Relaxed crystal structures

NbVNi (Amm2), relaxed in r2SCAN:
{"group": "Amm2", "cell": {"a": 8.052, "b": 4.884, "c": 8.445}, "sites": [["Nb", "4c", 0.1957, 0, 0], ["Nb", "4c", 0.3162, 0, 0.3342], ["V", "2a", 0, 0, 0.4874], ["V", "2b", 0.5, 0, 0.814], ["V", "4d", 0, 0.2464, 0.2457], ["Ni", "4c", 0.2554, 0, 0.6589], ["Ni", "4e", 0.5, 0.2451, 0.0632]]}

NbVCo (Amm2), relaxed in r2SCAN:
{"group": "Amm2", "cell": {"a": 8.03, "b": 4.95, "c": 8.408}, "sites": [["Nb", "4c", 0.1951, 0, 0], ["Nb", "4c", 0.315, 0, 0.3351], ["V", "2a", 0, 0, 0.494], ["V", "2b", 0.5, 0, 0.8261], ["V", "4d", 0, 0.246, 0.2484], ["Co", "4c", 0.2543, 0, 0.6636], ["Co", "4e", 0.5, 0.2442, 0.0763]]}

NbVCo (Amm2), relaxed in PBEsol:
{"group": "Amm2", "cell": {"a": 8.002, "b": 4.879, "c": 8.248}, "sites": [["Nb", "4c", 0.1971, 0, 0], ["Nb", "4c", 0.3167, 0, 0.3298], ["V", "2a", 0, 0, 0.492], ["V", "2b", 0.5, 0, 0.8164], ["V", "4d", 0, 0.249, 0.2483], ["Co", "4c", 0.2564, 0, 0.6597], ["Co", "4e", 0.5, 0.2464, 0.0633]]}

Nb2V2CoNi (Amm2), relaxed in r2SCAN:
{"group": "Amm2", "cell": {"a": 8.001, "b": 4.906, "c": 8.471}, "sites": [["Nb", "4c", 0.1943, 0, 0], ["Nb", "4c", 0.3141, 0, 0.3337], ["V", "2a", 0, 0, 0.4909], ["V", "2b", 0.5, 0, 0.8107], ["V", "4d", 0, 0.2479, 0.2463], ["Co", "4c", 0.2547, 0, 0.6615], ["Ni", "4e", 0.5, 0.2449, 0.0624]]}

Nb6V3Ni3C2 (Imm2), relaxed in r2SCAN:
{"group": "Imm2", "cell": {"a": 8.131, "b": 8.15, "c": 11.531}, "sites": [["Nb", "2a", 0, 0, 0], ["Nb", "2a", 0, 0, 0.379], ["Nb", "2b", 0, 0.5, 0.1314], ["Nb", "2b", 0, 0.5, 0.7489], ["Nb", "8e", 0.1907, 0.1901, 0.1846], ["Nb", "8e", 0.1904, 0.3109, 0.9346], ["V", "4c", 0.2404, 0, 0.8126], ["V", "4d", 0, 0.2516, 0.5661], ["V", "4d", 0, 0.3381, 0.3549], ["Ni", "4c", 0.1569, 0, 0.6075], ["Ni", "4c", 0.3469, 0, 0.0138], ["Ni", "4d", 0, 0.1533, 0.7609], ["C", "4c", 0.2486, 0, 0.309], ["C", "4d", 0, 0.2494, 0.0607]]}

NbVP (Pnma), relaxed in r2SCAN:
{"group": "Pnma", "cell": {"a": 6.39, "b": 3.403, "c": 7.693}, "sites": [["Nb", "4c", 0.039, 0.25, 0.1679], ["V", "4c", 0.1361, 0.25, 0.5573], ["P", "4c", 0.2604, 0.25, 0.8605]]}

NbVSi4 (P2), relaxed in r2SCAN:
{"group": "P2", "cell": {"a": 4.661, "b": 12.905, "c": 4.68, "beta": 119.6}, "sites": [["Nb", "1a", 0, 0, 0], ["Nb", "1a", 0, 0.4962, 0], ["Nb", "1c", 0.5, 0.6637, 0], ["V", "1b", 0, 0.3295, 0.5], ["V", "1b", 0, 0.8333, 0.5], ["V", "1c", 0.5, 0.164, 0], ["Si", "2e", 0.1773, 0.6678, 0.3437], ["Si", "2e", 0.1807, 0.1675, 0.3475], ["Si", "2e", 0.3356, 0.4928, 0.6552], ["Si", "2e", 0.3371, 0.9993, 0.6619], ["Si", "2e", 0.3435, 0.8326, 0.1853], ["Si", "2e", 0.3451, 0.3266, 0.1777]]}

NbVB4 (P6/mmm), relaxed in r2SCAN:
{"group": "P6/mmm", "cell": {"a": 3.05, "c": 6.332}, "sites": [["Nb", "1a", 0, 0, 0], ["V", "1b", 0, 0, 0.5], ["B", "4h", "1/3", "2/3", 0.2649]]}
